Relaxed structures from a DFT study of an adlayer of atomic Co on Co/Si-terminated CoSi(100)

They can include metastable forms and reference structures, such as a clean host or a free molecule. Learned potentials proposed many of the starting structures, and made any amorphous part.

A slab (Co72Si48, net moment 41 μB), relaxed in rev-vdW-DF2 with the first 48 atoms held:
120
Lattice="12.4992 0 0 -3.1248 9.3744 0 0 0 22.5" pbc="T T F"
Co 0 2.219 6
Co 6.25 2.219 6
Co 3.125 5.344 6
Co 9.374 5.344 6
Co 0 8.469 6
Co 6.25 8.469 6
Si 0.983 0 6.055
Si 7.232 0 6.055
Si 4.107 3.125 6.055
Si 10.357 3.125 6.055
Si 0.983 6.25 6.055
Si 7.232 6.25 6.055
Si 4.687 0.58 6.874
Si 10.937 0.58 6.874
Co 2.468 1.562 6.929
Co 8.718 1.562 6.929
Si 1.562 3.704 6.874
Si 7.812 3.704 6.874
Co -0.657 4.687 6.929
Co 5.593 4.687 6.929
Si -1.562 6.829 6.874
Si 4.687 6.829 6.874
Co 2.468 7.812 6.929
Co 8.718 7.812 6.929
Co 4.687 2.468 8.21
Co 10.937 2.468 8.21
Co 1.562 5.593 8.21
Co 7.812 5.593 8.21
Co -1.562 8.718 8.21
Co 4.687 8.718 8.21
Si 0.58 1.562 8.264
Si 6.829 1.562 8.264
Si 3.704 4.687 8.264
Si 9.954 4.687 8.264
Si 0.58 7.812 8.264
Si 6.829 7.812 8.264
Co 5.344 0 9.139
Co 11.594 0 9.139
Si 3.125 0.983 9.084
Si 9.374 0.983 9.084
Co 2.219 3.125 9.139
Co 8.469 3.125 9.139
Si 0 4.107 9.084
Si 6.25 4.107 9.084
Co -0.906 6.25 9.139
Co 5.344 6.25 9.139
Si 3.125 7.232 9.084
Si 9.374 7.232 9.084
Co 0.007 2.219 10.422
Co 6.257 2.219 10.421
Co 3.132 5.344 10.422
Co 9.382 5.344 10.421
Co 0.007 8.469 10.421
Co 6.257 8.469 10.422
Si 0.985 0.004 10.487
Si 7.234 0.004 10.487
Si 4.11 3.129 10.487
Si 10.359 3.129 10.487
Si 0.985 6.254 10.487
Si 7.235 6.254 10.487
Si 4.686 0.567 11.297
Si 10.937 0.567 11.297
Co 2.479 1.555 11.347
Co 8.729 1.555 11.347
Si 1.562 3.692 11.297
Si 7.811 3.691 11.297
Co -0.645 4.679 11.347
Co 5.604 4.68 11.347
Si -1.563 6.816 11.297
Si 4.687 6.816 11.297
Co 2.48 7.804 11.347
Co 8.729 7.804 11.347
Co 4.719 2.449 12.614
Co 10.969 2.448 12.614
Co 1.595 5.573 12.614
Co 7.844 5.573 12.614
Co -1.531 8.698 12.614
Co 4.719 8.698 12.614
Si 0.584 1.559 12.748
Si 6.833 1.559 12.748
Si 3.709 4.684 12.748
Si 9.958 4.684 12.748
Si 0.583 7.809 12.748
Si 6.833 7.809 12.748
Co 2.209 3.069 13.517
Co 8.459 3.069 13.516
Co -0.916 6.194 13.516
Co 5.334 6.194 13.517
Co 2.209 9.318 13.516
Co 8.459 9.319 13.517
Si 3.197 0.94 13.561
Si 9.445 0.939 13.56
Si 0.072 4.065 13.561
Si 6.322 4.064 13.56
Si 3.196 7.188 13.56
Si 9.446 7.189 13.56
Co 1.297 0.95 14.874
Co 7.545 0.95 14.874
Co 4.422 4.074 14.873
Co 10.67 4.075 14.874
Co 1.295 7.2 14.874
Co 7.547 7.199 14.873
Co 5.237 1.806 15.026
Co 11.486 1.807 15.026
Co 2.112 4.933 15.026
Co 8.362 4.931 15.026
Co -1.013 8.056 15.026
Co 5.237 8.057 15.026
Co 3.793 0.111 15.637
Co 10.044 0.109 15.636
Co 0.669 3.235 15.636
Co 6.918 3.235 15.636
Co 3.795 6.359 15.636
Co 10.042 6.36 15.636
Co 2.961 2.446 15.752
Co 9.211 2.443 15.75
Co -0.164 5.569 15.751
Co 6.086 5.57 15.752
Co 2.962 8.693 15.751
Co 9.211 8.695 15.752

A slab (Co75Si48, net moment 45 μB), relaxed in rev-vdW-DF2 with the first 48 atoms held:
123
Lattice="12.4992 0 0 -3.1248 9.3744 0 0 0 22.5" pbc="T T F"
Co 0 2.219 6
Co 6.25 2.219 6
Co 3.125 5.344 6
Co 9.374 5.344 6
Co 0 8.469 6
Co 6.25 8.469 6
Si 0.983 0 6.055
Si 7.232 0 6.055
Si 4.107 3.125 6.055
Si 10.357 3.125 6.055
Si 0.983 6.25 6.055
Si 7.232 6.25 6.055
Si 4.687 0.58 6.874
Si 10.937 0.58 6.874
Co 2.468 1.562 6.929
Co 8.718 1.562 6.929
Si 1.562 3.704 6.874
Si 7.812 3.704 6.874
Co -0.657 4.687 6.929
Co 5.593 4.687 6.929
Si -1.562 6.829 6.874
Si 4.687 6.829 6.874
Co 2.468 7.812 6.929
Co 8.718 7.812 6.929
Co 4.687 2.468 8.21
Co 10.937 2.468 8.21
Co 1.562 5.593 8.21
Co 7.812 5.593 8.21
Co -1.562 8.718 8.21
Co 4.687 8.718 8.21
Si 0.58 1.562 8.264
Si 6.829 1.562 8.264
Si 3.704 4.687 8.264
Si 9.954 4.687 8.264
Si 0.58 7.812 8.264
Si 6.829 7.812 8.264
Co 5.344 0 9.139
Co 11.594 0 9.139
Si 3.125 0.983 9.084
Si 9.374 0.983 9.084
Co 2.219 3.125 9.139
Co 8.469 3.125 9.139
Si 0 4.107 9.084
Si 6.25 4.107 9.084
Co -0.906 6.25 9.139
Co 5.344 6.25 9.139
Si 3.125 7.232 9.084
Si 9.374 7.232 9.084
Co 0.037 2.223 10.414
Co 6.236 2.228 10.434
Co 9.408 5.32 10.411
Co 3.126 5.356 10.438
Si 7.247 6.235 10.441
Co 0.009 8.486 10.412
Co 6.247 8.457 10.414
Si 7.234 0.023 10.469
Si 4.1 3.148 10.514
Si 10.382 3.105 10.464
Si 0.973 6.258 10.51
Si -2.136 9.372 10.481
Si 10.955 0.533 11.276
Si 4.656 0.603 11.328
Co 8.757 1.54 11.327
Si 1.568 3.705 11.342
Si 7.809 3.677 11.285
Si -1.54 6.779 11.32
Si 4.673 6.846 11.291
Co 8.757 7.755 11.301
Co 2.404 7.86 11.322
Co 2.446 1.569 11.379
Co -0.624 4.666 11.369
Co 5.589 4.711 11.377
Co 7.901 5.593 12.527
Co 11.049 2.417 12.565
Co -1.518 8.646 12.58
Co 4.702 8.759 12.584
Si 6.835 1.569 12.714
Co 4.688 2.472 12.657
Si 10.021 4.592 12.709
Co 1.569 5.582 12.66
Si 6.847 7.761 12.653
Si 3.746 4.68 12.832
Si 0.647 1.501 12.9
Si 0.589 7.791 12.986
Si 3.106 7.325 13.337
Co 8.47 3.034 13.442
Co 8.499 9.198 13.391
Si 3.076 0.898 13.502
Si 9.612 1.038 13.594
Co 2.215 3.154 13.601
Si -0.011 3.944 13.615
Si 6.433 4.331 13.578
Co -0.933 6.173 13.615
Co 5.269 6.32 13.553
Si 9.427 7.107 13.581
Co 5.292 0.091 13.656
Co 6.182 8.464 14.75
Co 6.262 2.519 14.831
Co 9.153 4.99 14.79
Co 7.716 0.84 14.869
Co 10.536 3.053 14.933
Co 3.111 5.755 14.882
Co 7.437 6.568 14.871
Co -2.018 8.793 14.969
Co 11.999 1.302 15.122
Co 4.038 2.158 15.201
Co 4.8 4.336 15.226
Co 0.863 5.325 15.19
Co 1.635 7.594 15.223
Co 3.923 8.081 15.307
Co 1.701 1.651 15.425
Co 0.232 9.364 15.627
Co -0.561 7.173 15.822
Co 8.423 2.928 15.87
Co 8.216 8.62 15.863
Co 5.65 0.487 16.038
Co 9.807 1.053 16.022
Co 2.531 3.777 16.008
Co 6.974 4.651 15.962
Co -1.375 5.034 16.009
Co 5.362 6.477 15.999
Co 0.145 3.321 16.104
Co 9.598 6.844 16.062

A slab (Co76Si48, net moment 47.3 μB), relaxed in rev-vdW-DF2 with the first 48 atoms held:
124
Lattice="12.4992 0 0 -3.1248 9.3744 0 0 0 22.5" pbc="T T F"
Co 0 2.219 6
Co 6.25 2.219 6
Co 3.125 5.344 6
Co 9.374 5.344 6
Co 0 8.469 6
Co 6.25 8.469 6
Si 0.983 0 6.055
Si 7.232 0 6.055
Si 4.107 3.125 6.055
Si 10.357 3.125 6.055
Si 0.983 6.25 6.055
Si 7.232 6.25 6.055
Si 4.687 0.58 6.874
Si 10.937 0.58 6.874
Co 2.468 1.562 6.929
Co 8.718 1.562 6.929
Si 1.562 3.704 6.874
Si 7.812 3.704 6.874
Co -0.657 4.687 6.929
Co 5.593 4.687 6.929
Si -1.562 6.829 6.874
Si 4.687 6.829 6.874
Co 2.468 7.812 6.929
Co 8.718 7.812 6.929
Co 4.687 2.468 8.21
Co 10.937 2.468 8.21
Co 1.562 5.593 8.21
Co 7.812 5.593 8.21
Co -1.562 8.718 8.21
Co 4.687 8.718 8.21
Si 0.58 1.562 8.264
Si 6.829 1.562 8.264
Si 3.704 4.687 8.264
Si 9.954 4.687 8.264
Si 0.58 7.812 8.264
Si 6.829 7.812 8.264
Co 5.344 0 9.139
Co 11.594 0 9.139
Si 3.125 0.983 9.084
Si 9.374 0.983 9.084
Co 2.219 3.125 9.139
Co 8.469 3.125 9.139
Si 0 4.107 9.084
Si 6.25 4.107 9.084
Co -0.906 6.25 9.139
Co 5.344 6.25 9.139
Si 3.125 7.232 9.084
Si 9.374 7.232 9.084
Co -0.006 2.194 10.433
Co 3.153 5.338 10.404
Co 9.378 5.338 10.415
Si 0.993 6.246 10.42
Co 0.015 8.47 10.409
Co 6.264 8.492 10.415
Si 7.243 0.03 10.469
Co 6.265 2.231 10.452
Si 4.124 3.119 10.502
Si 10.354 3.111 10.505
Si 7.236 6.283 10.484
Si -2.145 9.35 10.464
Si 4.712 0.585 11.33
Si 10.917 0.571 11.342
Co 2.505 1.526 11.332
Si 1.559 3.649 11.294
Si 7.809 3.701 11.337
Co -0.647 4.641 11.341
Si -1.573 6.785 11.281
Si 4.696 6.838 11.279
Co 2.49 7.84 11.312
Co 8.706 1.577 11.39
Co 5.611 4.7 11.36
Co 8.685 7.83 11.399
Co 1.568 5.56 12.479
Si 0.623 1.466 12.641
Co 7.866 5.617 12.589
Si 0.625 7.757 12.599
Co -1.535 8.659 12.572
Co 4.714 8.715 12.581
Co 4.697 2.428 12.661
Co 10.98 2.445 12.66
Si 3.707 4.664 12.692
Si 9.969 4.676 12.74
Si 6.855 1.545 12.853
Si 6.851 7.805 12.971
Co -0.862 6.188 13.431
Si 3.073 0.81 13.519
Si 9.321 0.868 13.529
Co 2.297 3.057 13.497
Co 5.221 6.263 13.493
Si 3.103 7.241 13.47
Co 8.497 3.142 13.647
Si 0.174 4.153 13.646
Si 6.341 4.264 13.573
Si 9.457 7.229 13.57
Co 11.556 0.041 13.652
Co 2.181 9.356 13.657
Co 0.282 2.14 14.72
Co 2.415 5.462 14.72
Co 0.106 7.91 14.797
Co 6.176 2.455 14.871
Co 4.274 4.046 14.887
Co 10.628 4.438 14.985
Co 8.473 5.553 14.998
Co 4.519 8.391 15.024
Co 10.433 2.118 15.102
Co -1.86 9.214 15.081
Co 3.877 1.788 15.338
Co 6.547 6.92 15.343
Co 8.04 1.287 15.552
Co -1.793 6.733 15.595
Co 8.682 7.901 15.649
Co 0.288 5.467 15.66
Co 2.223 7.6 15.658
Co 6.711 9.178 15.658
Co 1.877 3.519 15.83
Co 6.427 4.64 15.856
Co 4.35 6.198 15.873
Co 5.818 0.434 16.006
Co 8.581 3.483 16.08
Co 11.902 0.791 16.41
Co -0.548 3.263 16.599
Co 0.366 9.28 16.575
Co 1.654 1.451 16.659
Co 9.802 1.694 17.197

A slab (Co76Si48, net moment 47.6 μB), relaxed in rev-vdW-DF2 with the first 48 atoms held:
124
Lattice="12.4992 0 0 -3.1248 9.3744 0 0 0 22.5" pbc="T T F"
Co 0 2.219 6
Co 6.25 2.219 6
Co 3.125 5.344 6
Co 9.374 5.344 6
Co 0 8.469 6
Co 6.25 8.469 6
Si 0.983 0 6.055
Si 7.232 0 6.055
Si 4.107 3.125 6.055
Si 10.357 3.125 6.055
Si 0.983 6.25 6.055
Si 7.232 6.25 6.055
Si 4.687 0.58 6.874
Si 10.937 0.58 6.874
Co 2.468 1.562 6.929
Co 8.718 1.562 6.929
Si 1.562 3.704 6.874
Si 7.812 3.704 6.874
Co -0.657 4.687 6.929
Co 5.593 4.687 6.929
Si -1.562 6.829 6.874
Si 4.687 6.829 6.874
Co 2.468 7.812 6.929
Co 8.718 7.812 6.929
Co 4.687 2.468 8.21
Co 10.937 2.468 8.21
Co 1.562 5.593 8.21
Co 7.812 5.593 8.21
Co -1.562 8.718 8.21
Co 4.687 8.718 8.21
Si 0.58 1.562 8.264
Si 6.829 1.562 8.264
Si 3.704 4.687 8.264
Si 9.954 4.687 8.264
Si 0.58 7.812 8.264
Si 6.829 7.812 8.264
Co 5.344 0 9.139
Co 11.594 0 9.139
Si 3.125 0.983 9.084
Si 9.374 0.983 9.084
Co 2.219 3.125 9.139
Co 8.469 3.125 9.139
Si 0 4.107 9.084
Si 6.25 4.107 9.084
Co -0.906 6.25 9.139
Co 5.344 6.25 9.139
Si 3.125 7.232 9.084
Si 9.374 7.232 9.084
Si 0.999 0.004 10.432
Co 0.011 2.224 10.417
Co 6.254 2.219 10.433
Co 3.124 5.34 10.417
Co 9.369 5.332 10.436
Co 0.021 8.464 10.406
Co 6.26 8.471 10.425
Si 4.115 3.142 10.495
Si 10.359 3.126 10.475
Si 0.987 6.249 10.481
Si 7.23 6.232 10.495
Si 4.114 9.373 10.488
Si 4.695 0.582 11.284
Si 10.945 0.566 11.303
Co 2.504 1.563 11.321
Si 1.568 3.702 11.307
Si 7.784 3.684 11.326
Si -1.574 6.799 11.302
Si 4.66 6.825 11.271
Co 2.477 7.795 11.347
Co 8.733 7.811 11.349
Co 8.738 1.552 11.357
Co -0.657 4.687 11.361
Co 5.578 4.672 11.371
Co -1.528 8.703 12.517
Si 0.631 1.503 12.634
Co 4.728 2.486 12.641
Co 10.985 2.458 12.594
Co 7.791 5.542 12.637
Co 1.581 5.581 12.616
Co 4.7 8.694 12.622
Si 6.87 1.512 12.736
Si 9.968 4.629 12.733
Si 0.586 7.79 12.728
Si 6.894 7.758 12.683
Si 3.715 4.671 12.901
Co 5.309 6.278 13.386
Co 2.215 9.323 13.43
Si 3.234 0.988 13.491
Si 9.451 1.028 13.549
Co 2.176 3.074 13.526
Co 8.41 3.1 13.544
Si 0.028 4.111 13.538
Co 11.65 0.028 13.577
Co -0.951 6.264 13.573
Si 3.158 7.176 13.649
Si 9.474 7.359 13.593
Si 6.227 4.101 13.708
Co 9.293 5.459 14.746
Co 6.29 8.45 14.716
Co 0.12 2.135 14.762
Co -0.689 8.61 14.806
Co 6.28 2.068 14.901
Co 10.434 3.191 14.981
Co 2.204 5.094 14.999
Co 0.974 7.076 14.973
Co 4.08 3.126 15.088
Co 6.925 5.93 15.078
Co 4.02 9.191 15.072
Co 4.368 5.524 15.383
Co 4.604 0.229 15.599
Co 2.493 1.448 15.577
Co 8.621 1.518 15.61
Co 8.366 7.773 15.648
Co 10.849 0.824 15.72
Co -0.244 4.953 15.652
Co 8.09 3.751 15.838
Co 0.581 0.058 15.885
Co -1.783 6.885 15.933
Co 3.019 7.391 15.974
Co 1.505 3.368 16.206
Co 5.925 4.133 16.275
Co 5.446 7.253 16.415
Co -0.718 2.796 16.848
Co 10.248 4.628 16.784
Co 8.285 5.862 16.953

A slab (Co76Si48, net moment 47.2 μB), relaxed in rev-vdW-DF2 with the first 48 atoms held:
124
Lattice="12.4992 0 0 -3.1248 9.3744 0 0 0 22.5" pbc="T T F"
Co 0 2.219 6
Co 6.25 2.219 6
Co 3.125 5.344 6
Co 9.374 5.344 6
Co 0 8.469 6
Co 6.25 8.469 6
Si 0.983 0 6.055
Si 7.232 0 6.055
Si 4.107 3.125 6.055
Si 10.357 3.125 6.055
Si 0.983 6.25 6.055
Si 7.232 6.25 6.055
Si 4.687 0.58 6.874
Si 10.937 0.58 6.874
Co 2.468 1.562 6.929
Co 8.718 1.562 6.929
Si 1.562 3.704 6.874
Si 7.812 3.704 6.874
Co -0.657 4.687 6.929
Co 5.593 4.687 6.929
Si -1.562 6.829 6.874
Si 4.687 6.829 6.874
Co 2.468 7.812 6.929
Co 8.718 7.812 6.929
Co 4.687 2.468 8.21
Co 10.937 2.468 8.21
Co 1.562 5.593 8.21
Co 7.812 5.593 8.21
Co -1.562 8.718 8.21
Co 4.687 8.718 8.21
Si 0.58 1.562 8.264
Si 6.829 1.562 8.264
Si 3.704 4.687 8.264
Si 9.954 4.687 8.264
Si 0.58 7.812 8.264
Si 6.829 7.812 8.264
Co 5.344 0 9.139
Co 11.594 0 9.139
Si 3.125 0.983 9.084
Si 9.374 0.983 9.084
Co 2.219 3.125 9.139
Co 8.469 3.125 9.139
Si 0 4.107 9.084
Si 6.25 4.107 9.084
Co -0.906 6.25 9.139
Co 5.344 6.25 9.139
Si 3.125 7.232 9.084
Si 9.374 7.232 9.084
Co 0.002 2.211 10.425
Co 6.257 2.219 10.419
Co 3.13 5.342 10.423
Co 9.369 5.334 10.426
Co 0.004 8.466 10.427
Co 6.253 8.462 10.423
Si 0.991 0 10.481
Si 4.117 3.128 10.466
Si 10.364 3.118 10.479
Si 7.236 6.242 10.483
Si 0.986 6.257 10.469
Si 4.118 9.368 10.466
Si 4.673 0.572 11.3
Si 10.935 0.567 11.301
Co 8.748 1.551 11.335
Si 1.543 3.689 11.295
Si 7.801 3.697 11.311
Co -0.658 4.673 11.345
Co 5.613 4.689 11.348
Si -1.577 6.823 11.288
Si 4.672 6.829 11.3
Co 2.476 7.818 11.348
Co 8.726 7.803 11.341
Co 2.479 1.556 11.352
Si 6.87 1.51 12.636
Co 10.965 2.447 12.621
Co 4.719 2.47 12.587
Co 1.559 5.581 12.578
Co 7.819 5.58 12.64
Co -1.53 8.71 12.618
Co 4.72 8.736 12.613
Si 0.617 1.509 12.737
Si 3.733 4.633 12.68
Si 9.964 4.619 12.719
Si 0.611 7.777 12.742
Si 6.854 7.765 12.704
Co 5.335 0.044 13.514
Co 2.155 3.139 13.501
Co 8.446 3.09 13.515
Co -1.013 6.226 13.464
Co 5.301 6.276 13.496
Si 9.399 7.257 13.54
Co 8.423 9.358 13.511
Si 9.415 0.973 13.575
Si 3.186 1.056 13.583
Si 0.022 4.127 13.575
Si 6.253 4.204 13.643
Si 3.172 7.359 13.58
Co 6.33 2.238 14.677
Co 3.084 5.44 14.666
Co 9.439 5.359 14.847
Co 6.296 8.369 14.84
Co 0.099 8.544 14.85
Co 0.112 2.206 14.865
Co 4.083 3.2 14.936
Co 0.852 6.267 14.861
Co 10.348 3.05 15.012
Co -2.181 9.294 15.031
Co 7.082 6.015 15.124
Co 4.051 9.237 15.148
Co 8.577 7.793 15.591
Co 10.955 0.727 15.7
Co 8.679 1.503 15.698
Co 2.438 1.602 15.684
Co -0.705 4.733 15.678
Co -1.551 7.024 15.685
Co 4.797 0.765 15.78
Co 8.018 3.741 15.773
Co 1.608 3.878 15.784
Co 4.704 6.787 15.789
Co 2.371 7.769 15.77
Co 5.792 4.295 16.113
Co 3.61 4.856 16.815
Co 6.535 2.021 16.896
Co 1.543 5.865 16.977
Co 4.221 2.609 17.121

A slab (Co76Si48, net moment 47.6 μB), relaxed in rev-vdW-DF2 with the first 48 atoms held:
124
Lattice="12.4992 0 0 -3.1248 9.3744 0 0 0 22.5" pbc="T T F"
Co 0 2.219 6
Co 6.25 2.219 6
Co 3.125 5.344 6
Co 9.374 5.344 6
Co 0 8.469 6
Co 6.25 8.469 6
Si 0.983 0 6.055
Si 7.232 0 6.055
Si 4.107 3.125 6.055
Si 10.357 3.125 6.055
Si 0.983 6.25 6.055
Si 7.232 6.25 6.055
Si 4.687 0.58 6.874
Si 10.937 0.58 6.874
Co 2.468 1.562 6.929
Co 8.718 1.562 6.929
Si 1.562 3.704 6.874
Si 7.812 3.704 6.874
Co -0.657 4.687 6.929
Co 5.593 4.687 6.929
Si -1.562 6.829 6.874
Si 4.687 6.829 6.874
Co 2.468 7.812 6.929
Co 8.718 7.812 6.929
Co 4.687 2.468 8.21
Co 10.937 2.468 8.21
Co 1.562 5.593 8.21
Co 7.812 5.593 8.21
Co -1.562 8.718 8.21
Co 4.687 8.718 8.21
Si 0.58 1.562 8.264
Si 6.829 1.562 8.264
Si 3.704 4.687 8.264
Si 9.954 4.687 8.264
Si 0.58 7.812 8.264
Si 6.829 7.812 8.264
Co 5.344 0 9.139
Co 11.594 0 9.139
Si 3.125 0.983 9.084
Si 9.374 0.983 9.084
Co 2.219 3.125 9.139
Co 8.469 3.125 9.139
Si 0 4.107 9.084
Si 6.25 4.107 9.084
Co -0.906 6.25 9.139
Co 5.344 6.25 9.139
Si 3.125 7.232 9.084
Si 9.374 7.232 9.084
Si 7.249 0.004 10.433
Co 0.004 2.219 10.433
Co 6.261 2.224 10.417
Co 3.119 5.332 10.436
Co 9.373 5.34 10.417
Co 0.01 8.471 10.425
Co 6.271 8.464 10.406
Si 4.11 3.126 10.475
Si 10.365 3.142 10.495
Si 0.981 6.233 10.494
Si 7.236 6.249 10.481
Si -2.136 9.373 10.488
Si 4.695 0.566 11.303
Si 10.945 0.582 11.284
Co 8.754 1.564 11.321
Si 1.534 3.684 11.326
Si 7.818 3.702 11.307
Si -1.59 6.825 11.271
Si 4.676 6.799 11.302
Co 2.483 7.811 11.349
Co 8.726 7.795 11.347
Co 2.488 1.552 11.357
Co -0.672 4.672 11.371
Co 5.592 4.687 11.361
Co 4.721 8.703 12.517
Si 6.88 1.503 12.634
Co 4.735 2.458 12.594
Co 10.977 2.486 12.641
Co 1.542 5.542 12.637
Co 7.83 5.581 12.616
Co -1.55 8.694 12.622
Si 0.62 1.512 12.737
Si 3.719 4.629 12.733
Si 0.643 7.758 12.682
Si 6.836 7.79 12.727
Si 9.964 4.671 12.901
Co -0.941 6.278 13.385
Co 8.465 9.324 13.431
Si 3.202 1.028 13.549
Si 9.483 0.988 13.491
Co 2.161 3.1 13.544
Co 8.425 3.074 13.527
Si 6.278 4.112 13.539
Co 5.4 0.028 13.576
Co 5.3 6.266 13.574
Si 9.408 7.176 13.649
Si 3.225 7.359 13.593
Si -0.023 4.1 13.707
Co 3.043 5.459 14.746
Co 0.039 8.449 14.716
Co 6.369 2.134 14.761
Co 5.563 8.61 14.806
Co 0.03 2.068 14.901
Co 4.185 3.192 14.98
Co 8.456 5.096 14.999
Co 7.226 7.077 14.971
Co 10.33 3.127 15.088
Co 0.676 5.93 15.076
Co -2.23 9.191 15.072
Co 10.619 5.526 15.384
Co 10.856 0.229 15.6
Co 8.745 1.447 15.578
Co 2.371 1.518 15.61
Co 2.116 7.773 15.649
Co 4.599 0.823 15.721
Co 6.006 4.955 15.652
Co 1.841 3.751 15.838
Co 6.83 0.057 15.881
Co 4.466 6.886 15.932
Co 9.271 7.391 15.977
Co 7.755 3.369 16.202
Co -0.324 4.133 16.274
Co -0.799 7.251 16.417
Co 5.532 2.797 16.846
Co 3.998 4.629 16.783
Co 2.034 5.862 16.953
